Relaxed point defects in Mg3SeTe2 (Cmc21)

Each is one defect in a periodic cell, named by the atoms that it adds and removes. Nearby atoms may have rearranged, and its site needn't be the most stable one. Unless it was free, the lattice is the bulk crystal's, which may come from another functional.

Mg in place of one Te atom (Mg25Se8Te15, charge -3, atomic moments summing to 0.2 μB), relaxed in r2SCAN+rVV10:
48
Lattice="0 -7.6759 7.2031 0 -7.6759 -7.2031 13.3436 0 0" pbc="T T T"
Mg 1.968 -6.113 -4.482
Se 13.337 -10.255 -4.392
Te 4.506 -10.221 -4.424
Te 8.894 -10.09 -4.378
Se 6.724 -6.405 -4.42
Te 11.289 -6.242 -4.373
Mg 2.105 -8.851 -3.65
Mg 4.529 -5.219 -3.572
Mg 8.844 -5.183 -3.64
Mg 11.332 -8.908 -3.489
Mg 6.636 -8.768 -3.419
Mg 0.06 -4.544 -3.173
Mg 1.961 -6.415 -1.507
Se 13.33 -12.91 -1.016
Te 2.194 -1.517 -0.999
Te 4.459 -12.905 -0.899
Te 8.835 -12.796 -0.758
Te 2.109 -9.241 -0.758
Te 11.267 -9.035 -0.755
Se 6.682 -8.925 -0.831
Te 4.489 -5.207 -0.765
Te 8.8 -5.128 -0.835
Te 11.108 -1.259 -0.771
Se 6.659 -1.238 -0.799
Se 13.182 -5.019 -0.641
Mg 4.557 -10.217 -0.062
Mg 2.039 -14.262 -0.018
Mg 11.281 -13.944 0.037
Mg 8.857 -10.078 -0.046
Mg 11.154 -6.409 -0.012
Mg 4.559 -2.554 -0.002
Mg 8.757 -2.485 0.04
Mg 6.619 -14.2 0.208
Mg 6.649 -6.566 0.215
Mg 13.328 -2.659 0.271
Mg 1.006 -11.434 0.916
Te 2.186 -6.352 2.533
Te 4.525 -10.185 2.748
Te 8.816 -10.174 2.778
Se 13.162 -9.986 2.787
Se 6.691 -6.413 2.803
Te 11.029 -6.236 2.78
Mg 2.072 -8.932 3.429
Mg 4.471 -5.24 3.521
Mg 11.1 -8.839 3.634
Mg 8.71 -5.066 3.663
Mg 0.074 -5.009 3.653
Mg 6.641 -8.785 3.808

Mg in place of one Te atom (Mg25Se8Te15, charge -5, atomic moments summing to 0.2 μB), loosely relaxed in r2SCAN+rVV10:
48
Lattice="0 -7.6759 7.2031 0 -7.6759 -7.2031 13.3436 0 0" pbc="T T T"
Mg 2.383 -5.27 -4.669
Se 0.078 -10.24 -4.422
Te 4.348 -10.106 -4.427
Se 6.944 -6.536 -4.412
Te 11.18 -6.333 -4.363
Te 8.873 -10.153 -4.332
Mg 2.014 -8.117 -4.176
Mg 11.37 -9.01 -3.518
Mg 8.865 -5.119 -3.547
Mg 6.56 -8.867 -3.364
Mg 4.749 -5.599 -3.422
Mg 13.334 -4.805 -3.313
Mg 2.122 -6.246 -1.796
Te 2.172 -1.532 -1.096
Se 13.283 -12.923 -1
Te 4.377 -12.947 -0.874
Te 2.129 -9.012 -0.894
Te 11.215 -9.093 -0.764
Se 6.57 -9.014 -0.769
Te 8.819 -5.193 -0.756
Te 8.816 -12.81 -0.716
Se 13.217 -5.079 -0.706
Te 11.087 -1.306 -0.722
Se 6.674 -1.234 -0.74
Te 4.569 -5.189 -0.632
Mg 8.784 -10.085 -0.009
Mg 11.229 -6.455 -0.001
Mg 4.522 -2.519 0.014
Mg 11.255 -13.976 0.059
Mg 4.338 -10.283 0.084
Mg 8.733 -2.536 0.092
Mg 1.888 -14.353 0.189
Mg 6.553 -14.185 0.239
Mg 0.026 -2.731 0.234
Mg 6.651 -6.664 0.319
Mg 0.942 -11.101 0.637
Te 2.195 -6.504 2.612
Te 8.814 -10.128 2.817
Se 13.039 -10.13 2.789
Te 11.064 -6.244 2.789
Te 4.686 -10.345 2.868
Se 6.662 -6.354 2.895
Mg 2.092 -9.244 3.279
Mg 4.395 -5.154 3.538
Mg 11.112 -8.845 3.689
Mg 8.735 -5.104 3.71
Mg 0.147 -5.01 3.654
Mg 6.627 -8.734 3.866

One interstitial Mg atom (Mg49Se16Te32, charge +2), relaxed in r2SCAN+rVV10:
97
Lattice="0 -15.3519 0 -13.3436 -7.6759 0 0 -7.6759 -14.4062" pbc="T T T"
Mg -11.226 -29.358 -14.405
Mg -2.118 -14.006 -14.405
Mg -6.672 -21.914 -14.175
Mg -13.327 -18.067 -14.235
Mg -0.016 -18.067 -14.235
Mg -6.672 -14.213 -14.196
Se -13.321 -17.971 -11.659
Se -0.022 -17.971 -11.659
Te -8.857 -25.56 -11.596
Se -6.672 -21.82 -11.602
Te -11.175 -21.712 -11.645
Te -2.169 -21.713 -11.645
Te -8.874 -17.915 -11.646
Te -4.469 -17.915 -11.646
Se -6.672 -14.147 -11.601
Te -11.131 -14.045 -11.601
Te -2.213 -14.045 -11.601
Te -4.486 -10.208 -11.597
Mg -11.281 -24.373 -10.901
Mg -2.062 -9.022 -10.901
Mg -8.779 -20.567 -10.829
Mg -4.564 -20.567 -10.829
Mg -11.244 -16.714 -10.827
Mg -2.1 -16.714 -10.827
Mg -8.746 -12.865 -10.827
Mg -4.598 -12.865 -10.827
Mg -6.672 -16.551 -10.683
Mg -13.334 -28 -10.624
Mg -6.671 -24.178 -10.592
Mg -0.01 -12.647 -10.624
Te -11.332 -24.264 -8.099
Se -6.672 -16.785 -8.103
Te -2.011 -8.912 -8.098
Te -8.864 -20.571 -8.039
Te -4.479 -20.57 -8.038
Te -11.106 -16.638 -8.036
Te -2.237 -16.638 -8.036
Se -13.299 -12.719 -8.035
Se -0.045 -12.719 -8.035
Se -6.671 -8.993 -7.957
Te -8.752 -12.774 -7.942
Te -4.593 -12.774 -7.942
Mg -8.982 -10 -7.388
Mg -4.361 -10.001 -7.385
Mg -11.292 -21.627 -7.214
Mg -8.799 -17.931 -7.209
Mg -4.544 -17.931 -7.209
Mg -11.237 -13.996 -7.199
Mg -2.108 -13.996 -7.199
Mg -2.052 -6.276 -7.214
Mg -6.672 -14.516 -7.124
Mg -6.671 -21.907 -6.988
Mg -13.266 -18.053 -6.998
Mg -0.077 -18.053 -6.998
Mg -6.672 -11.667 -5.944
Se -6.672 -14.011 -4.52
Te -8.786 -10.265 -4.519
Te -4.556 -10.267 -4.517
Te -11.117 -21.739 -4.439
Te -8.85 -17.855 -4.427
Te -4.495 -17.854 -4.427
Te -11.211 -14.078 -4.429
Te -2.132 -14.079 -4.429
Se -13.339 -10.319 -4.426
Se -0.004 -10.318 -4.426
Se -6.671 -6.44 -4.416
Te -2.226 -6.388 -4.439
Mg -8.755 -20.518 -3.589
Mg -11.261 -16.736 -3.589
Mg -2.082 -16.737 -3.589
Mg -11.281 -9.024 -3.628
Mg -2.062 -9.025 -3.627
Mg -4.588 -5.165 -3.589
Mg -8.886 -12.939 -3.521
Mg -4.457 -12.942 -3.521
Mg -13.299 -20.354 -3.388
Mg -6.673 -16.481 -3.409
Mg -6.671 -8.757 -3.36
Mg -0.045 -5.003 -3.387
Te -11.138 -8.991 -0.867
Te -2.206 -8.991 -0.867
Te -8.848 -20.491 -0.81
Se -13.324 -20.44 -0.821
Te -11.162 -16.669 -0.815
Te -2.181 -16.67 -0.815
Se -6.672 -16.573 -0.835
Te -8.852 -12.833 -0.792
Te -4.491 -12.833 -0.792
Se -6.672 -8.913 -0.817
Te -4.495 -5.139 -0.81
Se -0.02 -5.088 -0.821
Mg -8.768 -17.833 -0.002
Mg -4.576 -17.833 -0.002
Mg -11.27 -14.01 -0.013
Mg -2.074 -14.011 -0.013
Mg -8.771 -10.163 -0.007
Mg -4.572 -10.163 -0.007
